Relaxed point defects in Mo2Mg4O9 (P-3c1)

Each is one defect in a periodic cell, named by the atoms that it adds and removes. Nearby atoms may have rearranged, and its site needn't be the most stable one. Unless it was free, the lattice is the bulk crystal's, which may come from another functional.

One interstitial Mo atom (Mg32Mo17O72, charge +2), loosely relaxed in r2SCAN+rVV10:
121
Lattice="10.3138 0 0 5.1569 8.932 0 0 0 13.5069" pbc="T T T"
Mg 5.156 2.977 0.294
Mg 10.296 3.091 0.295
Mg 7.841 7.401 0.295
Mg 12.804 7.371 0.295
O 8.529 0.116 1.086
O 0.985 1.488 1.087
O 5.952 7.33 1.09
O 3.482 0.137 1.196
O 6.086 1.385 1.187
O 8.452 2.945 1.194
O 3.311 2.965 1.189
O 6.069 4.58 1.186
O 11.256 4.647 1.163
O 3.532 5.844 1.196
O 8.71 5.793 1.162
O 10.976 7.424 1.164
Mo 5.15 0.012 2.095
Mo 2.589 4.463 2.096
Mo 7.728 4.454 2.09
Mo 15.468 8.93 2.278
Mg 2.568 1.493 2.49
Mg 7.733 1.478 2.49
Mg 5.166 5.957 2.489
Mg 10.313 5.954 2.504
O 4.32 1.387 3.391
O 6.952 3.051 3.391
O 12.067 3.057 3.387
O 4.197 4.495 3.392
O 9.335 4.469 3.381
O 6.931 5.878 3.386
O 12.088 5.853 3.382
O 9.514 7.541 3.381
O 11.944 8.921 3.387
O 1.566 0.029 3.462
O 9.501 1.341 3.465
O 4.397 7.557 3.458
Mg 5.157 2.977 4.231
Mg 10.3 3.001 4.246
Mg 7.76 7.44 4.247
Mg 12.878 7.421 4.249
Mo 5.161 0.005 4.658
Mo 2.579 4.46 4.658
Mo 7.73 4.467 4.666
Mo 10.313 0.001 4.905
O 5.844 1.516 5.573
O 3.548 3.111 5.573
O 8.715 3.101 5.59
O 6.077 4.303 5.574
O 11.226 4.318 5.588
O 8.44 5.983 5.589
O 13.58 5.993 5.592
O 11.274 7.563 5.587
O 8.646 8.764 5.589
O 11.048 1.492 5.657
O 6.082 7.549 5.656
O 13.813 8.818 5.657
Mg 10.314 5.955 6.443
Mg 2.676 1.51 6.456
Mg 7.668 1.559 6.456
Mg 5.126 5.86 6.456
Mg 7.801 7.373 7.049
Mg 12.796 7.419 7.05
Mg 5.156 2.976 7.058
Mg 10.342 3.071 7.05
O 1.659 0.113 7.851
O 6.823 0.166 7.913
O 4.197 1.369 7.915
O 9.385 1.384 7.852
O 1.89 2.938 7.91
O 7.028 2.95 7.913
O 4.242 4.61 7.916
O 9.392 4.628 7.928
O 6.755 5.829 7.912
O 11.921 5.818 7.93
O 4.422 7.437 7.854
O 9.626 7.415 7.929
Mo 5.156 8.93 8.612
Mo 7.74 4.465 8.837
Mo 12.89 4.47 8.845
Mo 10.309 8.927 8.845
Mg 2.596 1.51 9.253
Mg 7.706 1.494 9.253
Mg 5.167 5.927 9.253
Mg 10.313 5.953 9.269
O 11.079 1.387 10.045
O 5.978 7.574 10.043
O 13.886 8.902 10.045
O 3.527 0.01 10.116
O 5.953 1.392 10.12
O 3.382 3.078 10.122
O 8.539 3.053 10.116
O 11.273 4.438 10.11
O 6.133 4.461 10.122
O 3.402 5.873 10.116
O 8.52 5.878 10.111
O 11.145 7.542 10.111
Mg 5.156 2.977 10.999
Mg 10.304 2.979 11.013
Mg 12.895 7.435 11.013
Mg 7.743 7.45 11.013
Mo 5.157 8.93 11.191
Mo 7.742 4.476 11.41
Mo 12.881 4.468 11.405
Mo 10.319 8.923 11.405
O 4.492 1.508 12.338
O 6.76 3.137 12.34
O 11.937 3.089 12.307
O 4.215 4.286 12.339
O 9.401 4.35 12.316
O 7.021 5.984 12.306
O 12.158 5.966 12.314
O 9.383 7.549 12.316
O 11.984 8.795 12.304
O 9.525 1.592 12.4
O 14.485 7.448 12.404
O 6.932 8.821 12.404
Mg 7.631 1.53 13.204
Mg 2.666 1.56 13.204
Mg 5.175 5.842 13.205
Mg 10.313 5.955 13.208
Mo 5.156 8.928 13.504

One interstitial Mo atom (Mg32Mo17O72, charge +4), loosely relaxed in r2SCAN+rVV10:
121
Lattice="10.3138 0 0 5.1569 8.932 0 0 0 13.5069" pbc="T T T"
Mo 5.158 8.93 0.019
Mg 5.123 2.929 0.248
Mg 10.393 3.1 0.249
Mg 12.797 7.389 0.306
Mg 7.827 7.465 0.251
O 8.494 0.154 1.061
O 1.003 1.517 1.06
O 6.095 4.554 1.141
O 8.67 5.795 1.133
O 5.977 7.287 1.072
O 3.471 0.152 1.194
O 6.089 1.414 1.216
O 3.318 2.984 1.206
O 8.487 2.981 1.174
O 11.244 4.678 1.174
O 3.552 5.873 1.197
O 10.955 7.424 1.174
Mo 7.729 4.455 1.889
Mo 5.142 0.015 2.087
Mo 2.612 4.477 2.085
Mo 10.3 0.009 2.214
Mg 2.534 1.492 2.506
Mg 7.736 1.475 2.538
Mg 10.319 5.944 2.546
Mg 5.181 6.009 2.527
O 6.768 0.003 3.399
O 4.311 1.381 3.389
O 12.045 3.092 3.372
O 7.022 3.2 3.38
O 4.221 4.534 3.398
O 9.183 4.469 3.387
O 7.009 5.728 3.381
O 12.095 5.843 3.39
O 9.488 7.532 3.379
O 1.497 0.034 3.497
O 9.514 1.306 3.513
O 4.431 7.617 3.507
Mg 5.167 2.977 4.179
Mg 10.294 3.006 4.206
Mg 7.721 7.443 4.199
Mg 12.886 7.43 4.241
Mo 5.146 -0.001 4.666
Mo 2.581 4.452 4.667
Mo 7.741 4.465 4.863
Mo 10.314 0.003 4.974
O 5.843 1.544 5.552
O 3.557 3.112 5.55
O 8.658 3.095 5.609
O 6.1 4.341 5.602
O 11.193 4.311 5.574
O 8.446 5.948 5.618
O 13.557 5.995 5.597
O 11.269 7.574 5.584
O 8.63 8.744 5.583
O 11.039 1.509 5.685
O 6.095 7.524 5.666
O 13.809 8.815 5.694
Mg 2.682 1.502 6.457
Mg 7.624 1.487 6.512
Mg 5.069 5.9 6.497
Mg 10.382 5.96 6.483
Mg 5.13 2.943 7.094
Mg 10.401 3.06 7.096
Mg 7.799 7.428 7.089
Mg 12.803 7.412 7.066
O 1.668 0.132 7.862
O 6.827 0.152 7.922
O 4.198 1.343 7.909
O 9.365 1.408 7.863
O 1.926 2.933 7.908
O 7.022 2.953 7.901
O 4.262 4.604 7.911
O 9.393 4.61 7.911
O 6.775 5.836 7.912
O 11.929 5.814 7.935
O 4.417 7.416 7.869
O 9.633 7.393 7.922
Mo 10.302 0.007 8.6
Mo 2.592 4.469 8.843
Mo 7.742 4.465 8.836
Mo 10.31 8.909 8.844
Mg 2.613 1.507 9.248
Mg 7.695 1.506 9.259
Mg 5.173 5.911 9.254
Mg 10.319 5.938 9.271
O 5.948 1.377 10.126
O 11.091 1.42 10.055
O 3.391 3.079 10.123
O 8.543 3.058 10.119
O 6.14 4.444 10.122
O 11.295 4.439 10.112
O 3.414 5.866 10.123
O 8.539 5.851 10.116
O 5.999 7.548 10.058
O 11.124 7.53 10.119
O 8.684 8.924 10.111
O 13.85 8.898 10.057
Mg 5.161 2.967 10.994
Mg 10.306 3.003 11.014
Mg 7.764 7.426 11.007
Mg 12.875 7.419 11.014
Mo 5.161 8.93 11.064
Mo 2.586 4.465 11.411
Mo 7.737 4.463 11.413
Mo 10.305 8.916 11.407
O 4.474 1.502 12.337
O 9.551 1.536 12.346
O 11.944 3.096 12.309
O 4.237 4.281 12.345
O 9.4 4.34 12.343
O 7.017 5.964 12.304
O 12.19 5.967 12.324
O 9.361 7.54 12.328
O 14.502 7.517 12.346
O 6.879 8.823 12.347
O 11.958 8.762 12.31
O 6.778 3.107 12.351
Mg 2.644 1.548 13.193
Mg 7.625 1.465 13.164
Mg 5.134 5.889 13.169
Mg 10.356 5.968 13.172

One interstitial Mo atom (Mg32Mo17O72, charge +6), loosely relaxed in r2SCAN+rVV10:
121
Lattice="10.3138 0 0 5.1569 8.932 0 0 0 13.5069" pbc="T T T"
Mg 10.375 3.018 0.368
Mg 7.773 7.437 0.357
Mg 12.835 7.436 0.359
O 6.202 1.532 0.936
O 3.441 0.18 1.142
O 3.399 2.894 1.098
O 5.936 4.456 1.102
O 11.004 7.527 1.124
O 8.644 0.115 1.163
O 0.939 1.362 1.156
O 8.479 2.921 1.185
O 11.238 4.642 1.223
O 3.557 5.824 1.202
O 8.652 5.834 1.225
O 5.877 7.378 1.166
Mo 5.107 0.227 1.98
Mo 7.775 4.409 2.118
Mo 12.869 4.518 2.125
Mo 5.169 8.899 2.07
Mo 5.179 2.792 2.226
Mg 7.803 1.422 2.524
Mg 2.506 1.451 2.504
Mg 5.147 5.96 2.535
Mg 10.3 6.105 2.521
O 6.566 0.104 3.43
O 9.547 1.37 3.371
O 1.895 3.061 3.394
O 4.302 4.321 3.414
O 9.389 4.514 3.38
O 6.868 5.734 3.409
O 12.068 5.897 3.396
O 14.636 7.546 3.363
O 9.548 7.758 3.426
O 6.769 8.881 3.366
O 4.312 1.428 3.483
O 6.839 2.96 3.459
Mg 10.362 2.968 4.176
Mg 7.721 7.384 4.184
Mg 12.864 7.512 4.196
Mg 5.168 3.002 4.706
Mo 7.796 4.436 4.689
Mo 12.886 4.51 4.696
Mo 5.173 8.907 4.666
Mo 10.285 8.879 4.885
O 11.232 4.312 5.545
O 8.486 5.983 5.54
O 11.031 1.494 5.576
O 8.704 3.041 5.574
O 13.632 5.993 5.554
O 6.127 7.539 5.58
O 11.277 7.552 5.638
O 13.809 8.768 5.58
O 5.822 1.433 5.74
O 3.523 3.162 5.736
O 6.162 4.314 5.743
O 8.623 8.805 5.658
Mg 7.749 1.432 6.44
Mg 5.162 5.92 6.41
Mg 2.568 1.561 6.46
Mg 10.332 5.93 6.464
Mg 10.375 2.966 6.951
Mg 7.788 7.435 6.985
Mg 12.882 7.407 7.046
Mg 5.061 3.004 7.258
O 1.634 0.111 7.889
O 6.872 0.116 7.948
O 9.382 1.376 7.906
O 7.035 2.945 7.92
O 9.374 4.57 7.864
O 11.9 5.811 7.887
O 6.833 5.863 7.922
O 4.476 7.438 7.895
O 9.613 7.379 7.902
O 4.171 1.346 7.96
O 1.832 2.935 7.952
O 4.262 4.671 7.992
Mo 0.001 0.002 8.642
Mo 7.733 4.457 8.625
Mo 12.866 4.477 8.824
Mo 10.327 8.918 8.812
Mg 2.559 1.464 9.312
Mg 7.78 1.475 9.347
Mg 10.292 5.964 9.278
Mg 5.153 5.97 9.357
O 0.729 1.241 10.121
O 5.99 1.383 10.083
O 3.333 3.082 10.091
O 8.502 3.215 10.108
O 6.303 4.494 10.079
O 11.253 4.477 10.123
O 8.47 5.713 10.132
O 13.647 5.903 10.101
O 11.086 7.534 10.124
O 5.89 7.663 10.142
O 8.697 8.86 10.08
O 14.034 8.926 10.134
Mg 5.165 3.013 10.717
Mg 10.337 2.946 10.917
Mg 7.733 7.417 10.929
Mg 12.871 7.476 10.963
Mo 12.865 4.498 11.397
Mo 10.297 8.928 11.4
Mo 7.791 4.496 11.599
Mo 5.166 8.913 11.623
O 4.386 1.528 12.186
O 6.858 3.079 12.226
O 4.293 4.385 12.164
O 9.617 1.504 12.328
O 11.91 3.116 12.318
O 6.998 5.944 12.35
O 12.208 5.996 12.344
O 9.31 7.561 12.316
O 11.976 8.805 12.273
O 9.39 4.354 12.406
O 14.543 7.576 12.381
O 6.801 8.789 12.368
Mg 7.772 1.446 13.224
Mg 2.587 1.546 13.213
Mg 5.125 3.003 13.279
Mg 5.101 5.897 13.3
Mg 10.37 6.076 13.261

One interstitial Mo atom (Mg32Mo17O72, charge +1, atomic moments summing to 0.9 μB), loosely relaxed in r2SCAN+rVV10:
121
Lattice="10.3138 0 0 5.1569 8.932 0 0 0 13.5069" pbc="T T T"
Mo 0.014 0.001 -0.001
Mg 5.157 2.976 0.282
Mg 10.317 3.09 0.302
Mg 7.831 7.394 0.301
Mg 12.799 7.391 0.296
O 8.519 0.119 1.067
O 1 1.502 1.073
O 5.954 7.315 1.075
O 3.457 0.131 1.208
O 6.077 1.388 1.198
O 8.476 2.929 1.196
O 3.325 2.975 1.209
O 6.069 4.567 1.205
O 11.27 4.663 1.158
O 8.717 5.777 1.156
O 3.538 5.877 1.196
O 10.964 7.43 1.162
Mo 5.14 0.024 2.095
Mo 7.723 4.44 2.087
Mo 2.609 4.469 2.093
Mo 10.312 0.001 2.246
Mg 7.772 1.446 2.502
Mg 2.521 1.481 2.51
Mg 5.175 6.012 2.506
Mg 10.315 5.955 2.506
O 4.296 1.388 3.393
O 6.972 3.028 3.392
O 12.045 3.08 3.381
O 4.207 4.533 3.398
O 9.334 4.462 3.382
O 6.954 5.889 3.379
O 12.1 5.857 3.383
O 9.509 7.547 3.384
O 11.939 8.904 3.384
O 1.504 0.051 3.548
O 9.517 1.281 3.546
O 4.443 7.608 3.547
Mg 5.158 2.981 4.209
Mg 10.292 2.98 4.259
Mg 12.899 7.43 4.26
Mg 7.744 7.459 4.258
Mo 5.166 0.006 4.662
Mo 2.574 4.456 4.665
Mo 7.726 4.476 4.666
Mo 10.314 0.003 5.005
O 5.851 1.525 5.562
O 3.542 3.101 5.556
O 8.71 3.119 5.594
O 6.067 4.309 5.559
O 11.22 4.334 5.59
O 8.442 5.986 5.588
O 13.568 5.989 5.6
O 11.273 7.563 5.589
O 8.658 8.764 5.59
O 11.051 1.534 5.709
O 6.103 7.527 5.708
O 13.779 8.818 5.718
Mg 10.307 5.966 6.441
Mg 2.668 1.492 6.467
Mg 7.675 1.574 6.461
Mg 5.115 5.865 6.461
Mg 5.153 2.974 7.055
Mg 10.342 3.071 7.055
Mg 7.79 7.389 7.065
Mg 12.812 7.421 7.061
O 1.69 0.133 7.832
O 4.432 7.392 7.846
O 6.803 0.166 7.911
O 4.203 1.368 7.91
O 9.354 1.427 7.854
O 1.903 2.953 7.909
O 7.018 2.953 7.911
O 4.245 4.6 7.908
O 9.396 4.625 7.932
O 6.767 5.811 7.908
O 11.929 5.828 7.942
O 9.621 7.411 7.926
Mo 10.294 0.012 8.586
Mo 7.74 4.464 8.84
Mo 12.891 4.469 8.847
Mo 10.314 8.923 8.851
Mg 2.606 1.498 9.235
Mg 7.704 1.497 9.246
Mg 5.17 5.931 9.232
Mg 10.308 5.946 9.261
O 11.107 1.408 9.988
O 6.053 7.562 9.978
O 13.796 8.849 9.964
O 3.537 0.006 10.118
O 5.946 1.405 10.124
O 3.389 3.078 10.125
O 8.534 3.052 10.119
O 11.27 4.44 10.116
O 6.133 4.461 10.125
O 3.418 5.854 10.124
O 8.532 5.868 10.124
O 11.116 7.523 10.119
Mg 5.155 2.983 11.009
Mg 10.31 2.954 11.002
Mg 7.752 7.449 11.028
Mg 12.882 7.424 10.996
Mo 5.143 8.896 11.031
Mo 7.744 4.467 11.415
Mo 12.882 4.465 11.408
Mo 10.316 8.929 11.403
O 4.473 1.51 12.346
O 9.54 1.506 12.302
O 6.767 3.117 12.347
O 11.941 3.087 12.307
O 9.407 4.321 12.323
O 7.016 5.969 12.309
O 12.169 5.973 12.316
O 14.506 7.512 12.319
O 9.369 7.556 12.334
O 6.889 8.826 12.347
O 11.974 8.794 12.3
O 4.223 4.297 12.353
Mg 2.637 1.529 13.205
Mg 7.667 1.513 13.206
Mg 5.162 5.881 13.211
Mg 10.31 5.955 13.206

One interstitial Mo atom (Mg32Mo17O72, charge +3, atomic moments summing to 1 μB), loosely relaxed in r2SCAN+rVV10:
121
Lattice="10.3138 0 0 5.1569 8.932 0 0 0 13.5069" pbc="T T T"
Mo 0.011 0.01 0
Mg 5.124 2.927 0.242
Mg 10.4 3.088 0.246
Mg 7.811 7.468 0.249
Mg 12.801 7.406 0.303
O 8.512 0.155 1.076
O 1.001 1.503 1.082
O 6.095 4.551 1.138
O 8.668 5.797 1.135
O 5.963 7.31 1.094
O 3.466 0.147 1.205
O 6.085 1.409 1.219
O 3.322 2.988 1.212
O 8.492 2.978 1.169
O 11.246 4.678 1.173
O 3.55 5.883 1.194
O 10.956 7.424 1.174
Mo 7.728 4.448 1.894
Mo 5.139 0.015 2.091
Mo 2.616 4.479 2.085
Mo 10.299 0.018 2.259
Mg 2.523 1.49 2.514
Mg 7.744 1.464 2.537
Mg 10.321 5.944 2.546
Mg 5.181 6.027 2.533
O 4.308 1.386 3.391
O 12.037 3.101 3.368
O 7.018 3.193 3.375
O 4.223 4.542 3.397
O 9.191 4.464 3.387
O 7.01 5.734 3.38
O 12.102 5.851 3.389
O 9.485 7.53 3.383
O 11.922 8.927 3.397
O 1.5 0.053 3.543
O 9.494 1.304 3.55
O 4.442 7.614 3.551
Mg 5.167 2.98 4.178
Mg 10.294 2.993 4.223
Mg 7.712 7.447 4.214
Mg 12.893 7.438 4.259
Mo 5.146 0 4.669
Mo 2.578 4.452 4.667
Mo 7.741 4.473 4.858
Mo 0.002 0.002 5.01
O 5.848 1.546 5.549
O 3.553 3.108 5.547
O 8.65 3.105 5.61
O 6.094 4.341 5.598
O 11.193 4.324 5.573
O 8.453 5.951 5.62
O 13.551 5.985 5.601
O 11.265 7.571 5.589
O 8.641 8.746 5.583
O 11.04 1.546 5.693
O 6.116 7.502 5.687
O 13.781 8.802 5.717
Mg 2.663 1.495 6.46
Mg 7.634 1.487 6.513
Mg 5.071 5.906 6.498
Mg 10.378 5.964 6.494
Mg 5.126 2.937 7.093
Mg 10.403 3.051 7.1
Mg 7.774 7.444 7.104
Mg 12.812 7.419 7.072
O 1.666 0.159 7.827
O 9.341 1.434 7.842
O 6.804 0.157 7.914
O 4.192 1.343 7.905
O 1.935 2.953 7.902
O 7.016 2.955 7.903
O 4.265 4.6 7.91
O 9.398 4.608 7.911
O 6.786 5.816 7.905
O 11.933 5.821 7.942
O 4.422 7.389 7.854
O 9.618 7.392 7.925
Mo 10.274 0.012 8.583
Mo 2.596 4.47 8.849
Mo 7.742 4.462 8.842
Mo 10.309 8.91 8.844
Mg 2.598 1.495 9.235
Mg 5.183 5.932 9.245
Mg 7.701 1.505 9.26
Mg 10.319 5.931 9.27
O 11.085 1.405 9.988
O 6.074 7.559 9.979
O 13.811 8.877 9.969
O 3.538 0.001 10.117
O 5.942 1.385 10.125
O 3.389 3.075 10.122
O 8.542 3.061 10.12
O 11.291 4.429 10.116
O 6.137 4.451 10.123
O 8.547 5.847 10.123
O 3.429 5.856 10.127
O 11.116 7.522 10.12
Mg 5.158 2.972 10.996
Mg 10.312 2.955 11.003
Mg 7.767 7.432 11.012
Mg 12.89 7.434 10.986
Mo 5.167 8.885 11.041
Mo 2.582 4.465 11.408
Mo 7.742 4.461 11.41
Mo 10.31 8.918 11.406
O 4.471 1.503 12.343
O 9.542 1.515 12.33
O 6.781 3.103 12.349
O 11.948 3.088 12.312
O 4.237 4.287 12.349
O 9.404 4.33 12.344
O 7.016 5.957 12.309
O 12.195 5.972 12.317
O 9.366 7.54 12.334
O 14.506 7.539 12.32
O 11.965 8.765 12.307
O 6.89 8.805 12.36
Mg 2.633 1.526 13.193
Mg 7.648 1.46 13.161
Mg 5.131 5.909 13.177
Mg 10.358 5.965 13.169

One interstitial Mo atom (Mg32Mo17O72, charge +7, atomic moments summing to 0.9 μB), loosely relaxed in r2SCAN+rVV10:
121
Lattice="10.3138 0 0 5.1569 8.932 0 0 0 13.5069" pbc="T T T"
Mg 7.765 7.419 0.338
Mg 12.849 7.455 0.32
Mg 10.36 2.991 0.353
O 6.172 1.501 0.957
O 3.425 2.917 1.122
O 5.924 4.421 1.111
O 11.024 7.521 1.141
O 8.651 0.117 1.17
O 3.473 0.178 1.152
O 0.961 1.35 1.159
O 8.473 2.914 1.163
O 11.217 4.625 1.217
O 3.543 5.826 1.22
O 8.692 5.86 1.219
O 5.88 7.364 1.172
Mo 5.107 0.155 1.973
Mo 7.811 4.419 2.118
Mo 12.831 4.555 2.111
Mo 5.175 8.888 2.069
Mo 5.178 2.798 2.218
Mg 7.819 1.44 2.525
Mg 2.499 1.471 2.528
Mg 5.162 5.936 2.544
Mg 10.282 6.087 2.524
O 6.565 0.101 3.409
O 9.561 1.363 3.371
O 6.819 2.959 3.443
O 1.874 3.107 3.375
O 4.273 4.287 3.383
O 9.4 4.529 3.401
O 6.882 5.727 3.415
O 12.049 5.9 3.385
O 14.649 7.534 3.363
O 9.55 7.737 3.421
O 6.777 8.884 3.368
O 4.322 1.423 3.475
Mg 10.354 2.971 4.181
Mg 7.717 7.378 4.181
Mg 12.873 7.516 4.182
Mg 5.166 3.013 4.711
Mo 7.801 4.442 4.71
Mo 12.89 4.515 4.718
Mo 5.176 8.907 4.669
Mo 10.285 8.878 4.888
O 8.483 5.993 5.549
O 13.641 5.993 5.54
O 11.034 1.498 5.572
O 8.699 3.037 5.57
O 11.242 4.308 5.556
O 6.136 7.547 5.581
O 11.265 7.558 5.626
O 13.805 8.763 5.57
O 5.829 1.426 5.716
O 3.514 3.168 5.737
O 6.158 4.322 5.741
O 8.641 8.818 5.651
Mg 7.758 1.427 6.449
Mg 5.172 5.931 6.427
Mg 2.557 1.57 6.483
Mg 10.328 5.924 6.474
Mg 10.375 2.962 6.962
Mg 7.786 7.432 6.997
Mg 12.884 7.414 7.06
Mg 5.054 3.017 7.277
O 1.638 0.113 7.889
O 6.864 0.122 7.942
O 4.17 1.347 7.949
O 9.382 1.373 7.907
O 7.031 2.944 7.914
O 9.373 4.569 7.865
O 11.899 5.818 7.884
O 6.832 5.86 7.922
O 4.477 7.442 7.894
O 9.616 7.385 7.897
O 1.832 2.94 7.957
O 4.251 4.686 7.987
Mo 0.004 0.004 8.649
Mo 7.731 4.453 8.625
Mo 12.861 4.482 8.831
Mo 10.325 8.921 8.813
Mg 2.561 1.468 9.316
Mg 10.287 5.966 9.279
Mg 7.778 1.472 9.351
Mg 5.15 5.971 9.365
O 0.734 1.241 10.125
O 5.982 1.383 10.081
O 3.334 3.088 10.09
O 8.499 3.21 10.104
O 6.3 4.492 10.076
O 11.249 4.485 10.124
O 8.468 5.713 10.129
O 13.642 5.907 10.101
O 11.083 7.537 10.123
O 5.894 7.663 10.143
O 8.703 8.866 10.081
O 14.033 8.926 10.135
Mg 5.161 3.016 10.714
Mg 10.333 2.946 10.91
Mg 7.737 7.416 10.924
Mg 12.869 7.478 10.958
Mo 5.141 0 11.396
Mo 12.861 4.503 11.389
Mo 7.79 4.488 11.594
Mo 5.169 8.909 11.624
O 4.385 1.53 12.195
O 6.852 3.075 12.222
O 4.286 4.392 12.163
O 9.615 1.496 12.329
O 11.906 3.125 12.319
O 7.002 5.938 12.349
O 9.317 7.569 12.323
O 11.973 8.805 12.279
O 9.389 4.349 12.397
O 12.206 6 12.351
O 14.549 7.569 12.384
O 6.805 8.788 12.374
Mg 7.763 1.451 13.23
Mg 2.582 1.566 13.204
Mg 10.357 6.058 13.248
Mg 5.124 3.015 13.269
Mg 5.113 5.885 13.3

One interstitial O atom (Mg32Mo16O73, charge +2), loosely relaxed in r2SCAN+rVV10:
121
Lattice="10.3138 0 0 5.1569 8.932 0 0 0 13.5069" pbc="T T T"
Mg 5.153 2.977 0.301
Mg 10.295 3.06 0.28
Mg 7.805 7.412 0.266
Mg 12.829 7.387 0.275
O 3.449 0.162 1.179
O 6.085 1.372 1.179
O 8.438 2.909 1.177
O 3.302 2.971 1.187
O 6.074 4.582 1.185
O 11.257 4.64 1.18
O 8.697 5.794 1.176
O 3.561 5.851 1.185
O 10.98 7.429 1.179
O 8.49 0.036 1.332
O 6.014 7.313 1.33
O 0.94 1.611 1.405
Mo 10.318 0.01 1.793
Mo 5.136 0.007 2.088
Mo 7.731 4.444 2.09
Mo 2.592 4.474 2.098
Mg 10.309 5.953 2.519
Mg 2.557 1.484 2.578
Mg 7.749 1.466 2.562
Mg 5.161 5.98 2.57
O 6.733 0.024 3.416
O 9.581 1.242 3.391
O 4.329 1.388 3.399
O 6.946 3.048 3.398
O 1.822 3.088 3.434
O 9.362 4.431 3.367
O 4.198 4.49 3.404
O 6.922 5.819 3.421
O 12.101 5.892 3.373
O 9.466 7.54 3.367
O 4.438 7.686 3.383
O 6.595 8.927 3.382
Mg 10.328 2.94 4.189
Mg 7.698 7.447 4.197
Mg 12.915 7.472 4.192
Mg 5.156 2.977 4.258
Mo 7.76 4.449 4.665
Mo 12.895 4.498 4.672
Mo 10.288 8.917 4.668
Mo 15.467 8.93 4.821
O 5.814 1.499 5.604
O 11.056 1.47 5.606
O 8.728 3.045 5.569
O 3.552 3.146 5.61
O 6.107 4.285 5.605
O 11.231 4.321 5.574
O 8.44 5.978 5.571
O 13.627 6.037 5.574
O 6.059 7.553 5.609
O 11.267 7.561 5.567
O 8.59 8.783 5.574
O 13.822 8.834 5.61
Mg 10.311 5.951 6.443
Mg 2.661 1.535 6.473
Mg 7.654 1.538 6.471
Mg 5.156 5.859 6.475
Mg 10.316 3.071 7.027
Mg 7.817 7.394 7.032
Mg 12.81 7.397 7.029
Mg 5.157 2.978 7.06
O 1.644 0.09 7.899
O 6.883 0.149 7.925
O 4.204 1.369 7.932
O 9.411 1.375 7.891
O 1.847 2.897 7.932
O 7.03 2.953 7.927
O 4.24 4.609 7.934
O 9.365 4.646 7.893
O 11.925 5.786 7.9
O 6.744 5.888 7.932
O 9.66 7.428 7.893
O 4.416 7.456 7.893
Mo 15.467 8.929 8.684
Mo 5.184 0.012 8.83
Mo 2.578 4.434 8.837
Mo 7.71 4.48 8.833
Mg 10.316 5.954 9.244
Mg 2.554 1.455 9.309
Mg 7.772 1.481 9.308
Mg 5.142 5.985 9.308
O 11.03 1.251 10.117
O 6.001 1.389 10.133
O 3.362 3.035 10.136
O 8.548 3.116 10.071
O 11.273 4.442 10.104
O 6.105 4.494 10.13
O 13.661 5.842 10.091
O 8.528 5.875 10.1
O 11.152 7.543 10.098
O 5.872 7.68 10.122
O 8.74 8.898 10.071
O 14.03 8.924 10.111
Mg 10.301 2.955 10.933
Mg 12.921 7.448 10.941
Mg 7.719 7.454 10.92
Mg 5.156 2.974 10.983
Mo 7.732 4.484 11.407
Mo 12.875 4.453 11.413
Mo 10.328 8.918 11.408
Mo 0.007 0.007 11.706
O 9.399 1.605 12.127
O 7.016 8.886 12.123
O 14.514 7.39 12.189
O 4.488 1.497 12.321
O 6.766 3.136 12.321
O 11.896 3.068 12.323
O 4.211 4.293 12.328
O 9.389 4.342 12.319
O 7.022 6.016 12.317
O 12.166 5.958 12.32
O 9.386 7.549 12.313
O 12.005 8.762 12.325
Mg 2.642 1.537 13.226
Mg 7.65 1.514 13.219
Mg 5.169 5.877 13.235
Mg 10.311 5.95 13.201
O 0.075 0.081 13.503
